Relaxed crystal structures

CaSnSeS (R3m), relaxed in r2SCAN+rVV10:
{"group": "R3m", "cell": {"a": 4.135, "c": 20.546}, "sites": [["Ca", "3a", 0, 0, 0], ["Sn", "3a", 0, 0, 0.5064], ["S", "3a", 0, 0, 0.2585], ["Se", "3a", 0, 0, 0.7523]]}

SrSnTe2 (R-3m), relaxed in r2SCAN+rVV10:
{"group": "R-3m", "cell": {"a": 4.603, "c": 22.794}, "sites": [["Sr", "3a", 0, 0, 0], ["Sn", "3b", 0, 0, 0.5], ["Te", "6c", 0, 0, 0.2462]]}

CaSnTe2 (Fd-3m), relaxed in r2SCAN+rVV10:
{"group": "Fd-3m", "origin": 2, "cell": {"a": 12.748}, "sites": [["Ca", "16c", 0, 0, 0], ["Sn", "16d", 0.5, 0.5, 0.5], ["Te", "32e", 0.2496, 0.2496, 0.2496]]}

Ca2SnTe3 (P-3m1), relaxed in r2SCAN+rVV10:
{"group": "P-3m1", "cell": {"a": 4.49, "c": 11.068}, "sites": [["Sn", "1a", 0, 0, 0], ["Ca", "2d", "1/3", "2/3", 0.6651], ["Te", "2d", "1/3", "2/3", 0.1683], ["Te", "1b", 0, 0, 0.5]]}

CaSnTe2 (R-3m), relaxed in r2SCAN+rVV10:
{"group": "R-3m", "cell": {"a": 4.49, "c": 44.205}, "sites": [["Te", "3a", 0, 0, 0], ["Ca", "6c", 0, 0, 0.1254], ["Te", "6c", 0, 0, 0.2498], ["Sn", "6c", 0, 0, 0.3746], ["Te", "3b", 0, 0, 0.5]]}

CaMgSnTe3 (P3m1), relaxed in r2SCAN+rVV10:
{"group": "P3m1", "cell": {"a": 4.39, "c": 10.824}, "sites": [["Sn", "1a", 0, 0, 0], ["Te", "1b", "1/3", "2/3", 0.1747], ["Ca", "1c", "2/3", "1/3", 0.349], ["Te", "1a", 0, 0, 0.5232], ["Mg", "1b", "1/3", "2/3", 0.6735], ["Te", "1c", "2/3", "1/3", 0.8229]]}

Mg2SnTe3 (P63/mmc), relaxed in r2SCAN+rVV10:
{"group": "P6_3/mmc", "cell": {"a": 4.278, "c": 21.419}, "sites": [["Sn", "2a", 0, 0, 0], ["Mg", "4e", 0, 0, 0.171], ["Te", "4f", "1/3", "2/3", 0.0934], ["Te", "2d", "1/3", "2/3", 0.75]]}

Ca4Sn3Te7 (R-3m), relaxed in r2SCAN+rVV10:
{"group": "R-3m", "cell": {"a": 4.489, "c": 77.674}, "sites": [["Sn", "3a", 0, 0, 0], ["Te", "6c", 0, 0, 0.0714], ["Ca", "6c", 0, 0, 0.1431], ["Te", "6c", 0, 0, 0.2139], ["Ca", "6c", 0, 0, 0.2856], ["Te", "6c", 0, 0, 0.3573], ["Sn", "6c", 0, 0, 0.4287], ["Te", "3b", 0, 0, 0.5]]}

Al2SnTe4 (I422), relaxed in r2SCAN+rVV10:
{"group": "I422", "cell": {"a": 8.088, "c": 6.685}, "sites": [["Sn", "2a", 0, 0, 0], ["Al", "4c", 0, 0.5, 0], ["Te", "8j", 0.1777, 0.6777, 0.25]]}

Ca4Sn3Te7 (I4/mmm), relaxed in r2SCAN+rVV10:
{"group": "I4/mmm", "cell": {"a": 4.482, "c": 44.566}, "sites": [["Sn", "2a", 0, 0, 0], ["Te", "4e", 0, 0, 0.0715], ["Ca", "4e", 0, 0, 0.1432], ["Te", "4e", 0, 0, 0.2144], ["Ca", "4e", 0, 0, 0.2856], ["Te", "4e", 0, 0, 0.3573], ["Sn", "4e", 0, 0, 0.4292], ["Te", "2b", 0, 0, 0.5]]}
